Relaxed crystal structures

Li2Ni5MnO8 (Immm), relaxed in r2SCAN+U:
{"group": "Immm", "cell": {"a": 5.859, "b": 5.879, "c": 8.294}, "sites": [["Mn", "2a", 0, 0, 0], ["Li", "2c", 0.5, 0.5, 0], ["Li", "2b", 0, 0.5, 0.5], ["Ni", "2d", 0.5, 0, 0.5], ["Ni", "8k", 0.25, 0.25, 0.25], ["O", "4i", 0, 0, 0.2338], ["O", "8n", 0.2313, 0.233, 0], ["O", "4j", 0.5, 0, 0.2539]]}

Li2Ni5MnO8 (P42/mmc), relaxed in r2SCAN+U:
{"group": "P4_2/mmc", "cell": {"a": 5.872, "c": 8.276}, "sites": [["Ni", "2a", 0, 0, 0], ["Li", "2b", 0.5, 0.5, 0], ["Mn", "2c", 0, 0.5, 0], ["Li", "2d", 0, 0.5, 0.5], ["Ni", "8n", 0.255, 0.255, 0.25], ["O", "2e", 0, 0, 0.25], ["O", "2f", 0.5, 0.5, 0.25], ["O", "4i", 0, 0.5, 0.2341], ["O", "8q", 0.2296, 0.2655, 0]]}

Li2Ni5MnO8 (P4122), relaxed in r2SCAN+U:
{"group": "P4_122", "cell": {"a": 5.886, "c": 16.441}, "sites": [["Ni", "4a", 0, 0.4933, 0], ["Ni", "4a", 0, 0.008, 0], ["Li", "4b", 0.5, 0.0139, 0], ["Ni", "4b", 0.5, 0.4903, 0], ["Mn", "4c", 0.2503, 0.2503, 0.375], ["Li", "4c", 0.7506, 0.7506, 0.375], ["Ni", "8d", 0.2504, 0.7504, 0.3756], ["O", "4c", 0.0183, 0.0183, 0.375], ["O", "4c", 0.4823, 0.4823, 0.375], ["O", "8d", 0.4805, 0.0202, 0.3751], ["O", "8d", 0.2526, 0.2476, 0.2567], ["O", "8d", 0.7475, 0.2472, 0.2508]]}

Li3Ni10Mn2O16 (P2221), relaxed in r2SCAN+U:
{"group": "P222_1", "cell": {"a": 5.871, "b": 5.854, "c": 16.494}, "sites": [["Ni", "2c", 0, 0.4992, 0.25], ["Ni", "2c", 0, 0.0073, 0.25], ["Ni", "2d", 0.5, 0.4894, 0.25], ["Ni", "2a", 0.4992, 0, 0], ["Ni", "2a", 0.0126, 0, 0], ["Li", "2b", 0.0202, 0.5, 0], ["Ni", "2b", 0.4939, 0.5, 0], ["Mn", "4e", 0.2474, 0.2494, 0.6245], ["Li", "4e", 0.7379, 0.7597, 0.626], ["Ni", "4e", 0.2467, 0.7506, 0.6261], ["Ni", "4e", 0.7447, 0.2482, 0.625], ["O", "4e", 0.0142, 0.0169, 0.6255], ["O", "4e", 0.4794, 0.4836, 0.6255], ["O", "4e", 0.4746, 0.02, 0.6237], ["O", "4e", 0.0159, 0.4798, 0.6239], ["O", "4e", 0.2478, 0.2483, 0.5071], ["O", "4e", 0.23, 0.2697, 0.7442], ["O", "4e", 0.7429, 0.2467, 0.5014], ["O", "4e", 0.2258, 0.7264, 0.7489]]}

Li2Ni5MnO8 (Cmcm), relaxed in r2SCAN+U:
{"group": "Cmcm", "cell": {"a": 8.312, "b": 8.319, "c": 16.536}, "sites": [["Ni", "4a", 0, 0, 0], ["Li", "4b", 0, 0.5, 0], ["Ni", "8d", 0.25, 0.25, 0], ["Mn", "8f", 0, 0.2498, 0.1254], ["Li", "8f", 0, 0.755, 0.1328], ["Ni", "16h", 0.2503, 0.0003, 0.1255], ["Ni", "4c", 0, 0.5057, 0.25], ["Li", "4c", 0, 0.9902, 0.25], ["Ni", "8g", 0.2568, 0.2511, 0.25], ["O", "8f", 0, 0.2488, 0.0113], ["O", "8e", 0.2458, 0, 0], ["O", "8f", 0, 0.0194, 0.1251], ["O", "8f", 0, 0.4793, 0.1255], ["O", "16h", 0.2323, 0.2501, 0.125], ["O", "4c", 0, 0.2517, 0.25], ["O", "4c", 0, 0.7488, 0.25], ["O", "8g", 0.2534, 0.0007, 0.25]]}

LiNi3O4 (I41), relaxed in r2SCAN+U:
{"group": "I4_1", "cell": {"a": 8.181, "c": 8.421}, "sites": [["Li", "8b", 0.1246, 0.6264, 0], ["Ni", "8b", 0.1213, 0.1262, 0.9854], ["Ni", "8b", 0.1218, 0.3752, 0.7422], ["Ni", "8b", 0.1273, 0.8703, 0.2368], ["O", "8b", 0.109, 0.8839, 0.4815], ["O", "8b", 0.122, 0.3625, 0.4869], ["O", "8b", 0.123, 0.1434, 0.7412], ["O", "8b", 0.1238, 0.6266, 0.2468]]}

Li2Ni5MnO8 (P4122), relaxed in r2SCANh:
{"group": "P4_122", "cell": {"a": 5.854, "c": 16.381}, "sites": [["Ni", "4a", 0, 0.4939, 0], ["Ni", "4a", 0, 0.0066, 0], ["Li", "4b", 0.5, 0.0134, 0], ["Ni", "4b", 0.5, 0.4901, 0], ["Mn", "4c", 0.2506, 0.2506, 0.375], ["Li", "4c", 0.7513, 0.7513, 0.375], ["Ni", "8d", 0.2511, 0.7505, 0.3757], ["O", "4c", 0.0189, 0.0189, 0.375], ["O", "4c", 0.4826, 0.4826, 0.375], ["O", "8d", 0.4805, 0.0211, 0.375], ["O", "8d", 0.2532, 0.2479, 0.2574], ["O", "8d", 0.7479, 0.2465, 0.2511]]}
